Relaxed surfaces of GaLi7Nb2O10 (P-1)

Miller indices refer to the conventional cell with roughly a = 5.0 Å, b = 5.2 Å, c = 7.9 Å, alpha = 111.2°, beta = 101.3°, gamma = 99.5°. A slab's termination, or an adsorbate's site, needn't be the most stable one. Unless it was free, the lattice is the bulk crystal's, which may come from another functional.

A (-212) slab (5 Ga, 35 Li, 10 Nb and 50 O atoms), relaxed in r2SCAN:
100
Lattice="8.4295 0 0 2.352 10.4375 0 0 0 27.1286" pbc="T T F"
O 6.456 8.391 7.177
Nb 6.531 8.42 8.891
Li 4.29 1.972 9.307
O 2.055 2.267 9.349
Li 8.478 2.454 9.337
O 4.121 4.253 9.331
O 6.423 2.056 9.426
O 8.647 4.331 9.39
Li 6.427 4.368 9.352
O 2.03 6.134 9.42
Li 4.5 6.214 9.419
O 6.616 6.356 9.392
O 8.532 8.219 9.362
O 6.586 10.319 9.354
Li 2.381 0.286 9.54
Li 2.149 8.013 9.473
O 4.55 8.286 9.46
Li 8.469 10.368 9.497
Ga 8.514 6.254 9.598
Nb 2.287 4.137 9.655
Nb 6.407 2.19 11.281
O 6.532 0.062 11.434
O 6.435 4.073 11.436
Li 6.425 6.159 11.446
O 2.41 8.469 11.409
Li 8.608 8.483 11.415
O 4.212 10.389 11.405
Li 6.668 10.399 11.415
Li 1.984 1.945 11.524
O 4.446 1.996 11.537
O 8.369 1.969 11.52
O 2.238 4.151 11.514
Li 2.304 6.392 11.528
O 4.354 6.385 11.49
Nb 4.505 8.279 11.468
O 6.38 8.446 11.504
Li 8.479 4.156 11.567
Li 4.402 4.35 11.565
O 8.534 6.277 11.556
Ga 10.76 10.386 11.78
Li 2.128 0.073 13.542
O 2.295 2.182 13.538
O 6.246 2.161 13.486
Li 4.347 6.14 13.532
Nb 8.548 6.372 13.484
O 4.417 8.374 13.468
Li 6.557 8.524 13.531
O 4.209 0.106 13.573
Nb 4.305 1.978 13.644
Li 8.505 2.21 13.597
O 4.153 4.09 13.557
Ga 2.212 4.175 13.564
Li 6.426 4.175 13.564
O 8.7 4.26 13.571
O 2.128 6.168 13.591
O 6.606 6.189 13.643
O 8.644 8.244 13.555
Li 2.295 8.277 13.587
Li 8.648 10.264 13.598
O 2.358 10.413 13.661
Ga 4.445 8.401 15.349
Li 2.119 1.958 15.6
O 8.499 1.965 15.639
O 4.319 2.073 15.573
Li 8.451 3.999 15.563
O 2.186 4.198 15.615
Li 4.374 4.193 15.561
Li 2.439 6.405 15.605
O 4.484 6.381 15.609
O 8.407 6.354 15.591
O 8.825 10.341 15.624
Nb 8.347 0.071 15.661
Li 6.428 2.191 15.683
O 6.418 4.276 15.693
O 6.32 8.288 15.695
O 2.563 8.398 15.724
Li 8.537 8.388 15.713
O 4.366 10.318 15.72
Li 6.597 10.304 15.714
Nb 6.445 6.159 15.848
Ga 4.338 2.095 17.531
Nb 2.137 4.213 17.474
Li 2.042 8.064 17.588
Li 6.735 8.419 17.632
O 8.303 0.064 17.668
Li 2.274 0.337 17.656
O 6.237 1.994 17.737
Li 8.353 2.135 17.71
O 2.394 2.216 17.709
O 4.206 4.019 17.739
O 6.43 6.294 17.703
O 4.321 0.131 17.767
Li 6.426 3.982 17.777
O 8.732 4.097 17.797
Li 4.375 5.896 17.792
O 2.368 6.083 17.78
Li 8.563 6.377 17.821
O 8.619 8.468 17.774
Nb 8.674 10.367 18.237
O 8.749 10.396 19.952

A (-212) slab (5 Ga, 35 Li, 10 Nb and 50 O atoms), relaxed in r2SCAN:
100
Lattice="8.4295 0 0 2.352 10.4375 0 0 0 23.3269" pbc="T T F"
O 6.612 10.197 7.192
Li 4.193 1.768 7.334
O 6.726 6.396 7.339
Li 8.568 1.97 7.395
O 2.209 2.212 7.445
O 8.755 4.307 7.414
O 4.111 4.366 7.369
Li 6.162 4.38 7.406
Li 8.844 10.401 7.422
Li 1.939 0.029 7.499
O 6.225 2.096 7.507
O 2.097 6.191 7.512
Li 4.114 6.313 7.514
O 8.548 8.223 7.543
Li 2.16 8.415 7.486
O 2.359 10.405 7.547
O 4.618 8.239 7.634
Nb 2.298 4.075 7.727
Ga 8.623 6.223 7.65
Nb 6.579 8.409 7.657
Nb 6.333 2.187 9.333
Ga 8.415 0.064 9.41
O 6.38 4.081 9.511
O 6.454 8.476 9.546
O 6.449 0.105 9.589
Li 2.181 1.91 9.607
O 8.322 2.033 9.57
O 2.269 4.145 9.595
Li 8.468 4.07 9.591
Li 6.392 6.022 9.612
O 8.528 6.238 9.607
Li 2.284 6.304 9.588
O 4.384 6.385 9.636
O 2.403 8.403 9.621
Li 8.782 8.53 9.618
O 4.307 10.335 9.606
Li 4.305 0.024 9.724
O 4.377 1.995 9.685
Li 4.371 4.366 9.687
Nb 4.306 8.273 9.762
Nb 8.54 6.331 11.528
Li 2.168 0.059 11.589
O 6.232 2.191 11.613
Li 8.489 2.209 11.589
O 8.697 4.249 11.639
O 8.638 8.228 11.616
O 4.466 8.34 11.638
Li 8.668 10.305 11.563
O 8.387 0.01 11.689
O 4.215 0.121 11.711
O 2.299 2.198 11.657
O 4.156 4.101 11.688
Ga 2.212 4.175 11.663
Li 6.426 4.175 11.663
Li 4.363 6.14 11.738
O 2.124 6.152 11.67
O 6.62 6.159 11.714
Li 2.256 8.29 11.738
Nb 4.312 2.019 11.799
Li 6.537 8.482 11.764
Nb 0.117 0.077 13.565
Li 8.482 3.984 13.64
O 8.476 6.355 13.642
Li 8.547 8.326 13.603
Li 2.139 2.046 13.739
O 8.469 1.964 13.691
O 4.325 2.112 13.72
Li 6.461 2.328 13.715
O 2.154 4.205 13.732
Li 4.385 4.28 13.736
Li 2.242 6.44 13.72
O 6.404 8.245 13.737
O 2.468 8.452 13.721
Li 6.422 10.258 13.709
O 4.372 10.384 13.706
O 6.473 4.269 13.816
O 4.531 6.317 13.757
O 8.751 10.311 13.781
Ga 4.438 8.286 13.917
Nb 6.52 6.163 13.994
Nb 2.126 4.275 15.6
O 8.234 0.11 15.693
Ga 4.23 2.127 15.676
Nb 8.626 10.378 15.67
O 4.305 0.126 15.783
Li 8.738 2.037 15.813
O 2.326 2.158 15.815
O 6.628 6.254 15.819
Li 2.484 8.321 15.828
O 4.416 8.382 15.78
Li 4.615 10.372 15.841
O 4.098 4.042 15.913
Li 6.691 3.97 15.921
O 2.215 6.137 15.882
Li 4.285 6.38 15.932
Li 6.361 8.387 15.905
O 6.127 1.954 15.988
O 8.741 3.984 15.958
Li 8.66 6.582 15.993
O 8.593 8.59 16.135

A (01-1) slab (6 Ga, 42 Li, 12 Nb and 60 O atoms), relaxed in r2SCAN:
120
Lattice="7.7261 0 0 -3.231 9.5898 0 0 0 29.4477" pbc="T T F"
Li 2.24 7.582 7.603
O 2.104 3.621 7.784
O 0.579 8.401 7.799
Li 2.358 0.09 8.01
Li 0.687 4.857 8.093
O 0.611 1.144 8.262
O -0.995 5.944 8.302
Li 6.621 2.376 8.517
Li 5.047 7.153 8.558
Li 3.477 4.575 8.811
O 3.478 8.339 8.759
O 5.126 3.551 8.86
O 1.768 6.227 8.976
Li 1.698 9.514 9.011
Nb 1.63 2.527 9.15
O 3.32 1.316 9.157
Nb -0.032 7.334 9.218
O -1.567 8.431 9.547
O 0.071 3.631 9.598
Ga -0.008 0.058 9.79
Ga -1.574 4.808 9.856
O 6.035 1.192 10.004
O 4.44 5.995 10.004
Nb 4.507 2.352 10.378
Nb 2.909 7.096 10.397
O 2.796 3.504 10.523
O 1.172 8.273 10.546
O 1.026 1.249 10.905
O -0.536 6.07 10.9
Li 2.662 0.106 10.997
Li 1.074 4.787 11.034
Li -0.443 2.484 11.359
O 5.531 3.709 11.445
Li -2.072 7.282 11.39
O 3.894 8.478 11.37
Li 5.541 0.096 11.946
O 2.344 6.155 11.918
O 3.979 1.411 11.951
Li 3.942 4.857 11.963
Li 2.205 2.518 12.214
Li 0.587 7.338 12.232
Li 0.57 0.296 12.599
O 0.56 3.754 12.624
Li -1.048 5.074 12.633
O -1.069 8.553 12.608
O 6.732 1.46 13.17
Li 5.005 2.676 13.181
O 5.109 6.265 13.155
Li 3.386 7.466 13.208
Li 3.437 0.311 13.569
Li 1.813 5.087 13.599
O 3.476 3.922 13.678
O 1.858 8.712 13.66
O 1.764 1.682 14.021
O 0.142 6.483 14.015
Nb -0.01 2.871 14.199
Nb -1.63 7.679 14.194
O 6.197 3.975 14.51
O 4.569 8.769 14.493
Ga 6.14 0.371 14.724
Ga 4.524 5.166 14.724
O 2.852 6.357 14.938
O 4.48 1.562 14.954
Nb 1.333 7.46 15.249
Nb 2.952 2.652 15.253
O 1.18 3.848 15.433
O -0.442 8.649 15.427
O -0.536 1.619 15.788
Li -0.49 5.244 15.849
O -2.153 6.409 15.769
Li 1.116 0.43 15.879
Li 5.662 2.865 16.24
O 3.94 4.066 16.292
Li 4.043 7.656 16.266
O 2.317 8.871 16.278
Li 3.983 0.445 16.848
O 2.392 1.778 16.84
Li 2.371 5.257 16.815
O 0.763 6.577 16.823
Li 0.736 2.993 17.216
Li -0.883 7.813 17.234
Li 6.739 0.645 17.502
O -1.021 4.176 17.53
Li 5.106 5.474 17.485
O -2.656 8.92 17.496
O 3.518 6.622 18.003
O 5.155 1.853 18.078
Li 3.394 3.049 18.058
Li 1.765 7.847 18.089
Li 0.249 5.545 18.414
Li 1.891 0.635 18.45
O 1.859 4.261 18.548
O 0.297 9.082 18.542
O 0.151 2.058 18.902
O -1.473 6.828 18.924
Nb 6.139 3.235 19.051
Nb 4.542 7.979 19.069
O 4.609 4.337 19.444
O 3.013 9.139 19.444
Ga 2.896 5.523 19.592
Ga 4.562 0.683 19.657
O 1.252 6.7 19.85
O 2.89 1.9 19.901
Nb 1.354 2.998 20.23
Nb -0.307 7.804 20.298
O -1.997 9.015 20.291
Li 7.35 0.817 20.436
O -0.446 4.104 20.472
Li 5.572 5.756 20.637
O 3.923 6.78 20.588
O 5.57 1.992 20.688
Li 4.001 3.178 20.89
Li 2.427 7.956 20.93
O 2.318 4.387 21.146
O 0.712 9.187 21.186
Li 2.196 0.651 21.438
Li 0.636 5.475 21.355
O 0.744 1.93 21.649
O -0.782 6.71 21.663
Li -0.918 2.749 21.845

A (1-13) slab (5 Ga, 35 Li, 10 Nb and 50 O atoms), relaxed in r2SCAN:
100
Lattice="6.5939 0 0 0.1109 13.0382 0 0 0 23.5293" pbc="T T F"
O 0.199 0.131 7.151
O 5.194 4.164 7.198
O 4.088 7.742 7.28
O 3.735 1.233 7.374
Li 5.762 1.933 7.357
Li 6.151 8.408 7.399
O 1.556 9.095 7.423
Li 0.831 10.883 7.427
Li 3.302 3.238 7.481
Li 0.655 4.693 7.475
Li 1.839 7.158 7.537
O 2.696 11.705 7.541
Li 4.816 12.411 7.482
O 2.719 5.305 7.572
Ga 3.32 9.525 7.634
O 5.124 10.318 7.636
Nb 1.991 0.44 7.656
O 1.369 2.577 7.711
Nb 4.514 5.848 7.67
O 6.536 6.514 7.766
O 1.818 0.626 9.53
Li 4.038 1.404 9.538
Li 1.463 9.067 9.505
O 5.957 2.001 9.646
Nb 1.104 2.748 9.6
Li 2.614 5.196 9.634
O 4.62 5.857 9.581
O 3.401 9.688 9.559
Nb 5.428 10.268 9.602
O 0.581 10.97 9.584
O 0.569 4.554 9.655
Ga 6.603 6.539 9.679
O 5.939 8.433 9.711
Li 2.519 11.481 9.675
O 4.751 12.3 9.731
O 3.136 3.225 9.815
Li 3.886 7.787 9.828
Li 6.623 13.002 9.763
Li 5.063 3.856 9.864
O 1.886 7.114 9.853
O 1.31 2.555 11.623
O 6.594 6.476 11.632
O 5.159 10.433 11.564
Li 1.709 0.565 11.731
O 3.843 1.229 11.685
Li 5.891 1.876 11.703
Li 0.722 11.068 11.705
O 2.693 11.733 11.707
Nb 4.451 12.427 11.69
Ga 3.19 3.195 11.765
Li 0.489 4.514 11.826
O 2.537 5.161 11.845
Li 4.671 5.825 11.798
Nb 2.04 7.001 11.839
O 3.798 7.694 11.822
Li 5.769 8.36 11.824
Li 3.245 9.714 11.765
O 5.07 3.834 11.906
O 6.491 12.951 11.897
O 1.332 8.995 11.965
Li 1.317 2.533 13.665
O 3.244 3.164 13.714
Li 2.605 11.641 13.701
O 4.605 12.314 13.676
Li 6.462 6.425 13.766
O 1.74 7.128 13.798
O 0.552 10.994 13.818
O 1.76 0.532 13.949
Li 3.766 1.193 13.895
O 5.811 1.835 13.875
Nb 5.276 3.642 13.929
O 0.423 4.388 13.883
Li 3.972 7.946 13.854
O 5.91 8.457 13.946
Nb 1.063 9.16 13.927
Ga 6.482 12.889 13.85
Li 2.342 4.985 13.991
O 4.562 5.764 14
O 3.09 9.74 13.97
Li 5.028 10.361 14.024
O 5.011 3.813 15.819
O 6.549 12.914 15.764
Nb 1.867 0.542 15.859
Nb 4.389 5.95 15.873
O 1.367 9.11 15.893
Ga 3.171 9.902 15.895
O 3.661 1.085 15.957
Li 3.078 3.151 16.048
Li 1.675 7.017 16.047
O 3.795 7.723 15.988
Li 4.652 12.27 15.992
Li 5.725 1.697 16.055
Li 5.66 8.545 16.102
O 4.935 10.332 16.107
Li 0.34 11.02 16.131
Li 0.618 4.456 16.172
O 2.645 5.156 16.155
O 2.403 11.685 16.249
O 1.186 2.225 16.331
O 6.181 6.258 16.378

A (1-10) slab (3 Ga, 21 Li, 6 Nb and 30 O atoms), relaxed in r2SCAN with the first 23 atoms held:
60
Lattice="6.5939 0 0 3.19 7.0819 0 0 0 26.833" pbc="T T F"
O 3.828 6.164 11.269
Li 6.504 3.741 11.477
O 2.587 1.318 11.686
Li 8.29 5.939 11.9
O 4.617 3.554 12.166
Li 0.528 1.032 12.263
O 6.368 5.749 12.531
Li 2.403 3.144 12.763
O 5.112 0.802 12.912
Nb 4.341 5.358 12.914
O 7.053 2.821 13.283
Ga 3.224 0.4 13.417
O 2.585 5.061 13.55
Nb 5.298 2.524 13.919
O 4.526 7.08 13.921
Li 7.236 4.738 14.07
O 3.27 2.133 14.302
Li 9.111 6.85 14.57
O 5.021 4.328 14.667
Li 1.349 1.943 14.933
O 7.052 6.564 15.147
Li 3.135 4.141 15.356
O 5.811 1.718 15.564
O 6.906 5.969 7.451
Li 3.143 3.595 7.882
Li 5.057 5.82 8.155
O 7.935 3.223 8.26
Li 3.664 0.556 8.472
O 3.132 5.371 8.57
Nb 7.628 5.039 8.825
O 1.813 0.397 9.061
Li 5.784 2.828 9.083
O 3.8 2.404 9.22
O 5.921 4.664 9.633
Ga 3.232 6.967 9.688
O 7.918 6.736 9.95
Nb 2.043 2.159 10.053
O 6.615 1.726 10.345
Li 4 4.324 10.284
O 1.815 3.907 10.765
Li 5.912 6.444 10.758
Li 4.697 1.535 11.14
Li 5.018 6.399 15.862
O 7.805 3.957 15.96
Li 3.702 1.382 16.18
O 3.073 6.139 16.378
O 1.768 1.122 16.791
Li 5.651 3.512 16.798
Nb 7.575 5.642 16.866
Ga 6.449 0.813 17.13
O 3.696 3.145 17.15
O 5.806 5.476 17.477
O 4.646 0.356 17.744
Li 3.801 4.986 17.749
Nb 1.953 2.817 18.015
O 6.556 2.378 18.181
Li 2.814 0.187 18.437
O 8.436 4.696 18.432
Li 4.615 2.07 18.702
O 2.712 1.891 19.356
